Relaxed surfaces of NiSiO3 (P21/c)

Miller indices refer to the conventional cell with roughly a = 9.5 Å, b = 8.7 Å, c = 5.2 Å, beta = 108.2°. A slab's termination, or an adsorbate's site, needn't be the most stable one. Unless it was free, the lattice is the bulk crystal's, which may come from another functional.

A (110) slab (16 Ni, 48 O and 16 Si atoms), relaxed in r2SCAN:
80
Lattice="5.1491 0 0 -2.1558 12.6151 0 0 0 26.3062" pbc="T T F"
O 1.885 8.51 6.975
O 0.081 2.171 7.118
O 1.694 5.73 7.541
Ni 0.786 3.864 7.591
Ni 2.602 10.164 7.572
O -1.695 12.067 7.721
Si 1.838 7.29 7.981
Si -0.062 0.947 8.117
O -0.855 9.609 8.294
O 2.443 3.257 8.391
O 3.477 0.773 8.625
Ni -0.09 11.376 8.629
Ni 3.139 5.032 8.741
O 3.323 7.172 8.794
O -0.191 4.377 9.238
O 0.744 7.587 9.215
O 1.591 10.468 9.187
Si 2.502 1.938 9.318
Si -0.732 8.324 9.261
O 0.932 1.346 9.461
O 2.034 5.196 10.556
Si 0.442 4.666 10.677
Si 1.57 10.845 10.738
O 3.118 2.239 10.767
O -0.869 8.716 10.812
O 0.1 11.607 10.75
O 2.694 11.967 11.123
O -0.536 5.867 11.3
Ni 4.86 1.609 11.423
Ni 0.734 7.836 11.546
O 0.48 3.453 11.761
Si 3.033 5.705 11.811
O 1.627 9.655 11.834
Si -1.009 11.943 11.92
O 2.438 7.107 12.267
O 1.272 0.826 12.439
Ni 2.22 2.597 12.532
Ni 3.354 8.88 12.588
O 3.046 4.506 12.908
O -0.96 10.76 13.023
O 3.954 1.855 13.284
O -0.052 8.108 13.399
Ni -0.36 3.734 13.719
Ni 0.774 10.017 13.775
O 1.721 11.788 13.868
O 0.555 5.507 14.04
Si 4.003 0.671 14.387
O 1.367 2.96 14.473
Si -0.04 6.909 14.496
O 2.514 9.162 14.546
Ni 2.26 4.778 14.761
Ni -1.866 11.006 14.884
O 3.53 6.748 15.007
O 0.299 0.647 15.184
O 3.863 3.898 15.495
O -0.125 10.375 15.54
O 2.893 1.007 15.557
Si 1.423 1.77 15.569
Si 2.551 7.948 15.63
O 0.959 7.418 15.751
O 2.061 11.269 16.846
Si 3.725 4.291 17.046
Si 0.492 10.677 16.989
O 1.402 2.146 17.12
O 2.25 5.027 17.091
O 3.185 8.238 17.069
O -0.329 5.442 17.513
Ni -0.145 7.582 17.566
Ni 3.083 1.238 17.678
O -0.484 11.842 17.681
O 0.55 9.358 17.916
O 3.848 3.005 18.013
Si 3.056 11.667 18.19
Si 1.155 5.324 18.325
O 4.688 0.547 18.586
Ni 0.391 2.45 18.735
Ni 2.208 8.75 18.716
O 1.3 6.884 18.766
O 2.913 10.444 19.189
O 1.109 4.104 19.332

A (011) slab (24 Ni, 72 O and 24 Si atoms), relaxed in r2SCAN:
120
Lattice="9.5588 0 0 -1.6125 10.0321 0 0 0 27.0941" pbc="T T F"
O 3.393 8.405 7.147
O -0.2 2.976 7.552
Ni 1.889 7.449 7.629
O 0.176 0.374 7.922
Ni 7.959 4.035 7.881
O 0.914 9.183 7.927
O 3.614 5.401 8.111
O 8.154 7.752 8.092
O 6.319 0.637 8.17
Si 4.16 9.126 8.308
O 4.151 1.949 8.365
Ni 3.05 3.539 8.362
O 0.913 6.115 8.442
Si -0.623 9.077 8.366
Si 0.24 1.845 8.585
O 6.411 3.377 8.704
Si 5.672 1.951 8.875
O 5.426 8.349 8.911
Ni 6.753 6.901 9.026
O 1.756 2.117 9.139
Ni 3.085 0.559 9.313
O 8.093 5.287 9.345
Si 3.907 5.52 9.684
Si 0.118 5.644 9.718
O 3.056 9.211 9.687
O 8.797 1.747 9.897
O 5.465 5.811 10.135
O -0.381 9.32 10.126
O 3.545 4.035 10.213
Ni 6.008 9.342 10.443
O 5.822 1.695 10.507
Ni 6.739 4.327 10.497
O 3.006 6.655 10.539
O 0.731 4.469 10.64
O 7.171 7.77 10.806
O 0.076 6.816 10.949
Ni 2.074 3.038 10.98
Si 3.216 8.207 10.98
Si -0.857 8.126 11.128
O 3.372 1.409 11.29
Si 8.823 1.688 11.519
O 4.697 8.398 11.602
Si 4.872 1.815 11.817
O 8.167 0.307 11.993
O 7.897 2.924 12.039
Ni 5.865 6.734 11.985
O 0.779 1.861 12.095
O 7.21 5.31 12.182
O 2.158 8.61 12.181
Ni 1.238 5.522 12.251
Ni 2.126 0.411 12.402
O 4.986 3.339 12.416
O -0.719 8.674 12.677
O 2.503 4.062 12.794
O 5.421 0.939 13.047
Si 7.936 4.199 13.052
Ni 5.165 9.511 13.237
Si 4.029 4.319 13.302
O 4.585 5.814 13.257
O -0.102 4.551 13.475
O 6.44 7.865 13.616
O 1.752 6.602 13.834
Si 2.309 8.097 13.788
Ni 1.172 2.905 13.855
O 2.53 1.447 14.045
Si 7.96 8.217 14.039
O 3.835 8.353 14.296
O 7.056 3.742 14.413
Ni 5.824 1.973 14.691
O 1.352 9.078 14.672
Ni 5.099 6.893 14.84
O 4.18 3.805 14.909
O -0.872 7.106 14.909
O 7.171 0.523 14.996
O 7.999 9.493 15.049
O -0.217 2.077 15.099
Ni 0.473 5.683 15.106
Si 3.078 0.57 15.274
O 1.641 4.018 15.488
Si 8.686 0.696 15.572
O 4.578 0.975 15.801
Si 7.194 4.29 15.963
Si 3.122 4.209 16.11
O 6.261 5.599 16.142
Ni 4.263 9.377 16.111
O 8.726 4.646 16.285
O 5.605 7.945 16.452
O 2.127 0.686 16.583
Ni 0.33 3.075 16.649
O 3.331 5.761 16.552
Ni -0.403 8.089 16.596
O 2.791 8.381 16.877
O 6.719 3.095 16.964
O 0.871 6.605 16.955
O 8.711 0.634 17.194
O 3.282 3.204 17.403
Si 6.218 6.771 17.374
Si 2.429 6.896 17.406
O 7.802 7.128 17.747
Ni 4.864 1.824 17.778
O 6.193 0.266 17.952
Ni -0.416 5.515 18.066
Si 2.276 0.433 18.216
O 0.913 4.069 18.18
O -0.075 9.039 18.388
Si 7.71 0.537 18.505
O 5.423 6.298 18.649
O 3.797 0.435 18.726
Si 6.962 3.336 18.724
Ni 3.285 8.878 18.729
Si 2.178 3.291 18.783
O 1.63 1.748 18.919
O 7.743 4.663 18.998
O 2.72 7.017 18.979
O 7.775 2.008 19.168
O 5.425 3.23 19.164
Ni 7.937 8.379 19.213
Ni 4.453 4.963 19.466
O 6.536 9.437 19.539
O 2.946 4.009 19.944

A (011) slab (40 Ni, 120 O and 40 Si atoms), relaxed in r2SCAN:
200
Lattice="9.5588 0 0 -1.6125 10.0321 0 0 0 35.6338" pbc="T T F"
O 3.429 8.34 7.195
O -0.278 2.904 7.571
Ni 2.004 7.29 7.714
O 0.249 0.324 7.886
Ni 7.936 4.021 7.928
O 0.968 9.095 7.971
O 6.243 0.645 8.105
O 3.508 5.526 8.142
O 8.169 7.721 8.16
Si 4.148 9.128 8.337
O 4.114 1.998 8.39
Ni 2.985 3.579 8.362
O 0.864 6.037 8.448
Si -0.572 9.032 8.382
Si 0.223 1.777 8.579
O 6.375 3.377 8.744
Si 5.646 1.944 8.869
O 5.437 8.422 8.973
O 1.727 2.12 9.132
Ni 6.723 6.937 9.067
Ni 3.081 0.559 9.307
O 8.039 5.28 9.379
Si 0.067 5.623 9.738
Si 3.847 5.581 9.715
O 3.03 9.211 9.734
O 8.793 1.573 9.896
O 5.411 5.852 10.147
O 3.485 4.082 10.183
O -0.345 9.325 10.17
O 5.848 1.583 10.482
Ni 6.679 4.342 10.545
Ni 5.976 9.426 10.513
O 2.946 6.683 10.636
O 0.701 4.458 10.657
O 7.151 7.835 10.832
Ni 2.061 3.032 10.961
O 0.056 6.814 10.954
Si 3.17 8.246 11.059
Si -0.865 8.129 11.152
O 3.392 1.426 11.28
Si 8.832 1.683 11.523
O 4.657 8.429 11.659
Si 4.909 1.805 11.79
O 7.954 3.005 11.901
Ni 5.869 6.771 11.983
O 8.147 0.355 12.098
O 0.802 1.841 12.067
O 5.054 3.39 12.23
O 7.276 5.389 12.157
Ni 1.279 5.531 12.23
Ni 2.147 0.365 12.339
O 2.117 8.666 12.298
O 2.544 4.043 12.748
O -0.724 8.648 12.72
Si 8.006 4.241 12.979
O 5.422 0.99 13.069
Si 4.089 4.309 13.185
O 4.578 5.829 13.195
Ni 5.127 9.508 13.289
O -0.024 4.527 13.44
O 6.417 7.851 13.642
Ni 1.248 2.876 13.814
O 1.719 6.584 13.865
Si 2.241 8.086 13.899
O 2.525 1.323 14.043
Si 7.949 8.149 14.067
O 7.13 3.768 14.283
O 3.77 8.33 14.413
Ni 5.852 1.96 14.76
O 4.264 3.758 14.751
Ni 5.063 6.835 14.823
O -0.164 2.006 14.921
O -0.894 6.983 14.883
O 7.176 0.42 15.015
O 1.299 8.977 14.951
Ni 0.48 5.538 15.117
O 8.009 9.395 15.141
Si 3.033 0.559 15.351
Si 8.706 0.682 15.478
O 1.773 3.93 15.545
O 4.565 0.836 15.832
Si 7.203 4.079 15.901
Si 3.308 4.186 16.033
O 6.332 5.452 16.146
Ni 4.269 9.27 16.208
O 8.738 4.367 16.342
O 3.456 5.815 16.37
O 5.706 7.877 16.405
O 6.501 2.776 16.497
Ni -0.304 7.972 16.522
Ni 0.485 2.83 16.611
O 2.088 0.963 16.663
O 0.977 6.476 16.902
O 8.774 0.911 17.109
Si 6.399 6.698 17.229
O 3.79 3.406 17.336
Si 2.512 6.727 17.395
O 3.008 8.243 17.42
Ni 5.068 1.846 17.567
O 7.934 6.952 17.692
O 6.346 0.199 17.942
Ni -0.347 5.305 18.067
Si 2.209 0.424 18.239
O 0.1 8.94 18.214
O 0.931 3.745 18.298
Si 7.881 0.453 18.405
O 5.506 6.24 18.525
O 3.744 0.675 18.732
Ni 4.236 4.321 19.023
O 2.633 6.188 18.971
O 7.779 4.375 19.137
Ni 3.412 9.211 19.112
O 6.962 9.306 19.229
O 1.266 1.336 19.264
O 5.542 2.784 19.292
Ni -1.16 7.913 19.425
O 7.948 1.699 19.488
Si 1.413 2.965 19.601
Si 7.077 3.072 19.733
O 0.156 6.315 19.802
O 2.948 3.221 20.089
Si 5.574 6.469 20.155
Si 1.689 6.592 20.283
Ni 4.241 1.613 20.516
O 4.658 7.788 20.493
O 7.104 6.731 20.619
O 4.886 5.145 20.713
O 1.81 8.206 20.683
O 5.615 0.168 20.752
Ni 9.218 0.316 20.811
O 0.458 3.394 20.884
Ni 8.428 5.191 20.873
O -0.661 8.854 21.221
O 7.15 3.382 21.351
O 2.197 5.828 21.591
Si 4.719 9.034 21.567
Si 0.868 9.097 21.734
O 3.003 0.567 21.769
Ni 3.473 4.275 21.819
O 6.251 9.332 21.992
O 4.746 2.625 22.193
Ni 7.541 7.675 22.344
O 0.143 1.322 22.439
Si 0.633 2.842 22.45
O -0.701 6.161 22.565
Si 6.274 2.91 22.654
O 2.177 3.109 22.886
O 3.833 8.535 22.914
Ni 2.574 6.786 23.294
O 0.992 8.517 23.336
Ni 3.442 1.621 23.403
O -0.333 3.761 23.404
O 7.004 1.761 23.476
O 6.134 6.796 23.536
O 3.919 5.31 23.567
Ni 8.411 0.38 23.651
O 6.326 4.146 23.733
Si -0.188 5.347 23.844
O 8.011 8.754 23.975
Si 5.448 5.468 24.111
O 1.329 5.725 24.354
Si 3.974 9.054 24.482
Si -0.061 8.937 24.575
O 4.666 0.337 24.68
Ni 2.661 4.119 24.673
O 5.517 9.347 24.802
O 1.776 0.468 24.998
O 4.02 2.693 24.976
Ni 7.601 2.809 25.088
Ni 6.692 7.757 25.12
O 8.432 5.569 25.152
O 8.869 1.299 25.487
O 1.237 3.069 25.451
O 3.453 7.858 25.464
O 5.488 5.579 25.737
Si 4.654 1.528 25.896
Si 0.875 1.57 25.919
O 0.079 7.972 25.9
O 6.242 1.871 26.254
Ni 1.641 6.592 26.327
O 2.995 5.031 26.502
Ni 7.558 0.214 26.567
O 7.231 8.76 26.661
Si 8.635 5.207 26.765
O 7.906 3.774 26.888
Si 4.5 5.374 27.055
O 3.857 1.114 27.186
O 0.608 5.153 27.243
Ni 1.737 3.572 27.272
Si -1.039 8.056 27.297
Si 3.68 8.152 27.252
O 1.213 1.624 27.492
O 8.038 6.506 27.529
O 4.498 9.463 27.474
Ni 6.345 3.13 27.705
O 4.473 6.828 27.748
O 2.141 8.088 27.664
Ni 1.104 9.894 27.92
O 5.001 4.248 28.063
O -0.321 8.844 28.439

A (22-1) slab (32 Ni, 96 O and 32 Si atoms), relaxed in r2SCAN with the first 66 atoms held:
160
Lattice="11.6521 0 0 -5.196 11.8786 0 0 0 25.4046" pbc="T T F"
O 2.478 3.579 10.641
Si 4.905 9.51 10.617
Ni 2.837 1.593 10.702
O 1.365 11.807 10.805
Si 7.635 3.778 10.91
O 1.892 7.698 10.939
Ni 1.661 9.713 10.921
O 4.782 2.007 10.969
Si 0.063 0.11 11.067
O 8.979 4.714 11.12
O 4.092 6.072 11.078
Si -1.532 9.935 11.147
Ni 4.442 3.984 11.151
Ni 8.471 0.395 11.296
Si -2.403 6.323 11.299
O -1.263 11.543 11.327
Si 1.197 4.269 11.379
O 3.624 10.185 11.369
Si 5.278 0.601 11.537
O 8.13 2.372 11.477
Ni 6.056 6.545 11.525
O 5.824 8.56 11.507
O 6.351 4.451 11.642
Ni 10.075 2.786 11.744
O 10.434 0.8 11.805
Si 2.811 6.747 11.829
O 7.965 6.993 12.033
Ni 7.679 9.017 12.062
O 0.278 3.299 12.248
O -1.059 6.45 12.25
O 1.823 5.494 12.327
O -4.145 11.382 12.272
O -2.028 9.247 12.498
O 1.32 9.72 12.906
O 2.665 1.595 13.077
O 3.437 7.585 13.132
O 5.547 0.639 13.155
O 4.21 3.79 13.157
Ni 3.265 9.95 13.342
O 8.175 0.096 13.371
Si 1.677 0.341 13.576
O 5.706 6.289 13.599
Ni 6.065 4.302 13.66
O 9.789 2.638 13.763
Ni 10.085 0.544 13.879
O 8.01 4.716 13.928
Si -0.789 6.488 13.868
O 5.12 10.407 13.897
Si 3.291 2.82 14.025
O 7.32 8.782 14.036
Si 6.892 0.766 14.106
Ni 7.67 6.694 14.109
O 0.555 7.424 14.078
O 0.396 1.016 14.327
O 7.161 2.374 14.285
Ni 0.047 3.104 14.254
Si 4.425 6.978 14.337
Si 0.825 9.032 14.257
O -0.294 5.082 14.435
Si 8.506 3.311 14.495
Ni -2.368 9.254 14.484
O -2.6 11.269 14.466
O -2.073 7.16 14.6
Ni 1.651 5.496 14.702
O 2.01 3.509 14.763
Si 6.039 9.457 14.787
O 6.567 4.244 6.908
O 2.716 8.16 7.238
O 8.97 2.587 7.296
O 4.259 10.415 7.273
Ni 8.478 4.457 7.422
O 5.415 6.994 7.402
O 8.181 6.457 7.474
O 10.952 0.856 7.878
O -1.806 9.031 7.861
Ni 6.012 10.813 7.913
O -1.223 5.034 7.958
Ni -1.719 6.97 8.037
Si 1.886 7.063 8.011
O -3.648 11.156 7.956
O 5.816 1.994 8.12
Si 6.839 7.138 8.111
Si 3.385 9.418 8.091
O 0.93 3.307 8.191
Ni 1.117 1.263 8.269
Si 6.075 3.672 8.263
O 7.204 8.78 8.278
Si 4.547 1.111 8.427
Si 9.671 1.726 8.411
O 2.612 5.754 8.388
O 0.404 7.474 8.38
Ni -0.022 9.514 8.449
O -0.231 11.493 8.385
Si -3.133 9.723 8.5
O 3.117 1.741 8.579
Ni 2.749 3.818 8.642
Ni 7.006 0.096 8.822
O 1.993 10.013 8.809
Si -0.354 4.049 8.866
O 4.7 4.189 9.016
Ni 4.633 6.243 9
O 8.721 0.727 9.301
O 7.329 3.728 9.32
O 4.258 8.745 9.33
O 10.376 2.84 9.543
O 6.529 6.508 9.603
O -1.862 7.034 9.983
O 5.912 10.762 10.123
O 1.047 1.056 10.235
O 0.286 4.961 10.173
O -2.841 9.833 10.152
Ni 0.032 7.178 10.432
O -0.229 9.257 10.439
O -0.479 9.71 14.966
Ni -0.74 11.789 14.973
O 4.201 2.127 15.232
O 3.441 6.032 15.17
O 5.032 8.205 15.281
O 2.134 9.134 15.252
O 6.35 0.054 15.421
O 9.612 0.58 15.802
O 5.764 4.249 15.861
O 8.812 3.361 16.085
O 7.42 6.361 16.104
O 6.687 10.222 16.074
Ni -0.143 0.845 16.405
O -0.212 2.899 16.39
Si 4.842 3.039 16.538
Ni -2.519 6.994 16.582
O -2.7 8.955 16.597
Ni 1.74 3.271 16.762
O 1.371 5.348 16.825
Si 2.425 9.244 16.904
O 1.876 1.335 17.016
Si 6.469 5.363 16.994
Si -0.059 5.978 16.979
O -0.479 7.474 17.02
Ni -0.687 9.453 16.956
O -1.111 11.494 17.025
Si 10.065 3.415 17.142
Ni 3.371 5.826 17.135
O 3.74 10.187 17.127
O 3.558 3.782 17.214
O -1.327 5.093 17.287
Si -4.092 9.549 17.313
Si 4.107 11.829 17.294
Si 2.602 0.026 17.394
Ni 6.208 0.118 17.368
O 5.712 2.054 17.446
O 2.94 7.811 17.449
O 5.189 6.234 17.526
Ni 4.932 8.156 17.492
O 1.098 9.935 17.544
O 7.961 0.631 17.93
O 10.726 0.094 18.003
Ni 7.662 2.632 17.982
O 7.168 4.501 18.109
O 6.686 8.552 18.131
O -3.424 10.808 18.166
O 9.573 2.843 18.496

A (010) slab (16 Ni, 48 O and 16 Si atoms), relaxed in r2SCAN:
80
Lattice="5.1491 0 0 -2.1558 9.078 0 0 0 31.5723" pbc="T T F"
O 3.715 1.119 6.964
O 0.755 3.412 7.249
Ni 2.297 2.33 7.393
Si 3.767 0.328 8.337
O 1.763 7.801 8.405
Si -0.036 4.066 8.453
O -0.186 5.674 8.531
Ni 3.358 6.739 8.605
O 3.482 3.556 8.682
O 2.282 0.849 8.941
O 4.863 0.952 9.433
O 0.898 3.574 9.798
Si 1.142 0.393 10.024
Si 2.501 4 9.985
O 2.488 5.638 10.022
Ni 0.774 6.783 9.998
O -0.958 7.841 10.055
Ni -0.296 2.35 11.304
O 3.122 3.31 11.275
O 1.276 1.114 11.437
O 1.706 7.961 11.371
Ni 3.284 6.74 11.55
O -0.13 5.778 11.554
O 3.94 1.237 12.785
Ni 2.215 2.294 12.779
O 0.484 3.426 12.831
Si 0.466 5.057 12.841
Si 1.809 8.693 12.784
O 2.056 5.522 13.096
O -1.881 8.136 13.335
O 0.695 8.137 13.855
O -0.522 5.52 14.112
O 1.365 1.234 14.4
Ni -0.359 2.296 14.41
O 3.055 3.419 14.367
Si 3.043 5.05 14.365
Si -0.762 8.689 14.403
O 2.447 5.757 15.662
Ni 0.723 6.752 15.698
O 3.861 1.108 15.75
O -0.868 7.969 15.822
Ni 2.27 2.326 15.874
O 0.546 3.321 15.911
Si 3.755 0.389 17.17
Si -0.05 4.028 17.208
O -0.062 5.659 17.205
Ni 3.352 6.782 17.163
O 1.628 7.844 17.173
O 3.515 3.558 17.46
O 2.298 0.941 17.717
O 4.874 0.942 18.238
O 0.937 3.556 18.476
Si 2.527 4.021 18.732
O 2.51 5.652 18.741
Si 1.184 0.385 18.788
Ni 0.778 6.784 18.794
O -0.947 7.841 18.788
Ni -0.291 2.338 20.023
O 3.124 3.299 20.019
O 1.717 7.964 20.136
O 1.287 1.117 20.201
O -0.129 5.768 20.298
Ni 3.289 6.728 20.269
O 3.952 1.237 21.518
Si 1.851 8.685 21.548
Ni 2.219 2.295 21.574
O 0.505 3.44 21.551
Si 0.493 5.078 21.587
O 2.096 5.504 21.775
O -1.869 8.126 22.139
O 0.712 8.229 22.632
O -0.489 5.522 22.891
Ni -0.364 2.339 22.968
O 3.18 3.404 23.042
Si 3.03 5.012 23.119
O 1.23 1.277 23.168
Si -0.774 8.75 23.235
Ni 0.696 6.748 24.18
O 2.238 5.666 24.323
O -0.721 7.958 24.609

A (230) slab (40 Ni, 120 O and 40 Si atoms), relaxed in r2SCAN:
200
Lattice="5.1491 0 0 -1.3182 32.3823 0 0 0 30.1743" pbc="T T F"
O 2.813 26.862 7.091
O 2.857 29.684 7.08
Si 2.848 28.281 7.817
Ni 3.573 31.166 7.964
Ni -0.932 26.024 8.052
O 0.082 3.345 8.394
O 0.556 0.597 8.459
O 0.575 24.956 8.515
O -0.835 28.028 8.649
O 0.126 30.502 8.577
Si -0.024 1.951 9.138
O 1.739 28.335 9.101
Ni 0.808 4.901 9.165
Ni 0.894 32.164 9.214
Si 0.271 29.061 9.279
O 1.865 9.542 9.432
O 1.701 6.713 9.456
O 3.505 1.657 9.593
O 2.552 31.126 9.61
O 2.47 4.139 9.829
O 2.988 25.583 9.827
Si 1.357 25.045 9.88
Si 1.828 8.155 10.192
Ni 2.576 11.039 10.343
O 0.957 2.088 10.546
Si 2.534 2.677 10.503
Ni 3.159 5.811 10.51
O 2.98 15.636 10.792
O 1.472 23.71 10.807
O 0.43 26.158 10.778
O -0.174 5.073 10.882
O 4.274 10.367 10.944
O 3.41 12.869 10.852
O 0.107 29.127 10.878
O 3.313 7.887 10.966
Si 3.974 25.912 11.147
Si 2.494 31.157 11.198
Ni 3.063 22.866 11.438
Ni 1.667 28.031 11.354
O 1.032 31.916 11.367
O 0.732 8.206 11.457
Si 2.863 14.238 11.537
Si 4.408 8.922 11.65
Ni -0.112 12.028 11.612
Ni 3.699 17.176 11.59
O -0.523 21.813 11.845
O 3.611 32.186 11.808
O -0.53 19.012 11.913
O 3.371 27.177 11.897
O 3.166 2.688 11.976
O 1.561 11.019 11.987
O 1.251 13.963 11.999
O 2.557 29.77 12.033
O 3.967 24.532 12.06
O 0.22 16.442 12.233
Si 0.461 5.069 12.347
O 2.055 5.607 12.322
Ni 4.91 1.923 12.498
Ni 0.514 23.564 12.637
Ni -0.87 28.858 12.587
Si -0.087 31.997 12.566
Si -0.431 20.437 12.664
O 3.854 14.385 12.93
Si 0.278 14.973 12.908
Ni 0.914 18.087 12.951
O 0.508 3.676 13.185
O 4.63 6.13 13.191
O 4.264 9.002 13.246
O 0.868 27.922 13.247
O 2.736 17.409 13.307
O 2.216 22.665 13.261
O 1.334 0.978 13.378
O 1.073 20.291 13.383
O 1.452 25.223 13.406
O -0.047 30.616 13.413
Si 1.532 11.085 13.582
Si 3.047 5.864 13.654
O 0.064 11.838 13.739
Ni 2.261 2.693 13.776
Ni 0.711 7.978 13.799
O 3.642 20.495 13.928
Ni 3.167 24.406 13.928
Ni 1.682 29.728 13.978
Si 2.194 21.269 14.105
Si 0.866 26.537 14.081
O 2.654 12.118 14.169
O 3.993 1.804 14.369
O 2.428 7.141 14.368
O 1.596 9.708 14.425
O 0.899 15.019 14.381
O 2.613 31.442 14.434
O 3.071 4.481 14.506
O -0.389 23.335 14.488
O -0.716 26.271 14.562
O 3.424 28.738 14.574
O -0.186 17.959 14.748
Si 3.369 17.412 14.78
Si 4.099 11.938 14.95
Ni 2.636 14.259 14.916
Ni 3.328 8.814 15.021
Si 4.044 0.434 15.225
Ni 4.814 3.558 15.154
Ni -0.961 30.495 15.259
O 1.861 26.795 15.426
Si 3.456 27.342 15.395
O 3.4 16.016 15.6
O 2.392 18.483 15.612
O 1.397 2.664 15.75
O -0.078 7.891 15.668
O 4.211 13.312 15.741
O 2.065 21.419 15.686
O 0.566 5.231 15.806
O 4.149 10.567 15.806
O 0.776 29.735 15.793
O 0.339 0.254 16.005
Si 0.81 18.217 16.094
Si -0.518 23.485 16.069
Ni -0.007 15.026 16.196
Ni 3.658 20.348 16.247
O 3.182 24.259 16.245
O 2.93 0.534 16.435
Ni 2.283 4.394 16.376
Ni 0.732 9.679 16.399
Si -0.053 6.508 16.52
Si 1.462 1.286 16.592
O 1.659 11.394 16.797
O 1.722 14.138 16.762
O 0.224 19.531 16.768
O 0.602 24.464 16.791
O 3.878 3.37 16.929
O 0.807 16.832 16.928
O -0.541 22.089 16.914
O -1.06 27.345 16.868
O 3.513 6.242 16.983
O 2.486 8.696 16.99
Ni 0.762 26.667 17.224
O 2.97 30.369 17.244
Si 1.397 29.781 17.267
Ni 1.162 21.19 17.537
Si 2.106 24.317 17.51
Si 1.762 12.758 17.609
Ni 2.545 15.896 17.587
Ni 3.232 10.449 17.677
Si 2.533 7.303 17.827
O 0.939 6.765 17.853
O 1.455 28.312 17.941
O 4.268 14.985 18.141
O 2.858 20.222 18.115
O 1.432 1.353 18.188
O -0.172 9.684 18.199
O 0.425 30.791 18.175
O 3.454 17.577 18.277
O 2.198 22.941 18.329
O 2.206 25.742 18.261
O 3.214 12.569 18.366
Si 3.735 3.45 18.525
Ni 3.105 0.344 18.562
Ni 3.126 27.578 18.585
Si -1.187 30.516 18.637
O 2.262 4.166 18.717
Ni 3.762 21.888 18.736
O 0.643 12.839 18.808
Ni 0.009 16.723 18.821
Si 4.33 13.597 18.976
Si 2.851 18.842 19.027
O 3.869 2.005 19.23
O 4.83 4.485 19.208
O 3.168 7.3 19.292
O 1.569 15.627 19.296
O 3.414 31.886 19.322
O 1.246 18.596 19.397
O 0.204 21.045 19.367
O 3.844 29.119 19.383
O 2.037 10.284 19.629
Ni -0.165 6.561 19.665
Si 0.459 9.695 19.672
Ni 0.418 1.333 19.831
Si 1.166 4.217 19.983
O 0.524 8.234 20.345
O 3.837 19.171 20.348
Si 0.319 19.709 20.294
O 4.638 10.716 20.582
O 4.273 13.628 20.565
O 1.128 2.83 20.743
O 1.292 5.659 20.718
Si 1.404 15.694 20.895
Ni 2.186 7.471 21.01
Si 3.017 10.421 21.037
Ni 0.781 12.59 20.96
O -0.063 16.42 21.073
O 2.511 16.726 21.525
O 1.549 14.252 21.598
O 2.438 11.775 21.716
O 1.101 19.798 21.659
O 2.912 9.027 21.78
Ni 2.608 18.731 22.123
Ni 3.251 13.589 22.21
Si 3.976 16.473 22.357
O 3.968 15.07 23.094
O 4.012 17.892 23.083

A (011) slab (24 Ni, 72 O and 24 Si atoms), relaxed in r2SCAN with the first 42 atoms held:
120
Lattice="9.5588 0 0 -1.6125 10.0321 0 0 0 26.5507" pbc="T T F"
O 1.598 2.172 11.021
O 7.961 5.477 11.26
Ni 2.874 0.524 11.398
O 3.325 4.189 11.536
Si 3.812 5.705 11.581
Si -0.066 5.737 11.73
O 2.519 8.985 11.658
O 8.748 1.415 11.847
O 5.356 5.953 12.045
O 5.882 1.373 12.266
Ni 5.834 9.612 12.341
Ni 6.64 4.441 12.427
O 0.649 4.559 12.532
O -0.157 9.639 12.497
O 2.871 6.595 12.636
O 7.155 8.075 12.61
Ni 2.068 3.143 12.736
O 0.004 6.975 12.821
Si 3.006 8.228 12.973
O 3.396 1.539 13.123
Si -0.872 8.338 13.078
O 4.55 8.493 13.428
Si 8.819 1.694 13.473
Si 4.94 1.804 13.578
O 7.942 3.057 13.73
Ni 5.879 6.889 13.815
O 0.792 1.957 13.941
O 5.075 3.437 13.914
O 7.297 5.473 14.018
O 8.103 0.393 14.054
Ni 1.306 5.591 14.124
Ni 2.113 0.421 14.21
O 2.065 8.659 14.284
O 2.59 4.079 14.505
O -0.802 8.617 14.704
Si 8.012 4.295 14.821
O 5.428 1.047 14.892
Si 4.134 4.327 14.97
O 4.622 5.843 15.015
Ni 5.073 9.508 15.153
O -0.014 4.555 15.291
O 6.348 7.86 15.53
O -0.125 2.235 7.005
O 4.729 1.818 7.342
O 4.253 6.545 7.376
Ni 3.01 7.858 7.405
Ni 8.866 0.535 7.551
O -0.986 9.063 7.636
Si 5.346 3.159 7.814
O 6.797 3.671 7.756
Si 0.713 3.001 8.11
O 1.187 4.578 8.105
O 5.976 9.127 8.055
O 1.424 7.253 8.215
Ni 7.326 7.501 8.216
O 8.555 5.936 8.27
O 2.114 2.238 8.425
Ni 3.569 0.821 8.523
O 4.324 4.199 8.596
Si 0.539 5.969 8.68
Si 4.609 5.848 8.755
O 3.391 9.17 8.784
O 6.137 6.122 9.203
Si -0.689 9.251 9.222
Si 4.976 9.455 9.285
Ni 7.5 4.571 9.391
O -0.315 3.073 9.543
O 0.003 0.558 9.562
O 0.849 9.593 9.642
O 6.637 1.02 9.698
Ni 2.917 3.23 9.891
O 3.632 6.317 10.034
Ni 2.114 8.025 9.96
O 8.22 8.01 9.985
O 4.197 1.72 10.246
O 0.784 6.11 10.35
Si 0.091 1.847 10.549
O 5.373 8.673 10.642
Si 5.763 1.934 10.713
O 6.308 3.438 10.713
Ni 6.68 7.122 10.909
Ni 1.266 2.91 15.642
O 1.638 6.594 15.838
Si 2.183 8.098 15.838
O 2.573 1.358 15.908
Si 7.855 8.185 16.001
O 7.162 3.922 16.201
O 3.749 8.312 16.305
O 4.315 3.715 16.517
O -0.274 2.022 16.566
Ni 5.832 2.007 16.591
Ni 5.03 6.802 16.659
O 7.097 0.438 16.909
O 1.309 9.012 16.853
O 8.261 6.959 17.008
O 7.943 9.474 16.988
Ni 0.446 5.46 17.16
Si 2.97 0.577 17.266
Si 8.635 0.781 17.329
O 1.809 3.91 17.348
O 4.555 0.862 17.766
Si 3.337 4.184 17.795
Si 7.407 4.063 17.871
O 3.623 5.833 17.955
Ni 4.378 9.211 18.028
O 5.832 7.794 18.126
Ni 0.62 2.531 18.335
O 6.522 2.779 18.336
O -0.609 4.095 18.281
O 6.759 5.454 18.446
Si 7.233 7.031 18.441
O 1.97 0.905 18.496
Si 2.601 6.872 18.736
O 1.149 6.36 18.795
O 8.932 0.969 18.914
Ni -0.92 9.497 18.999
Ni 4.937 2.174 19.146
O 3.694 3.487 19.175
O 3.217 8.214 19.209
O 8.071 7.797 19.546
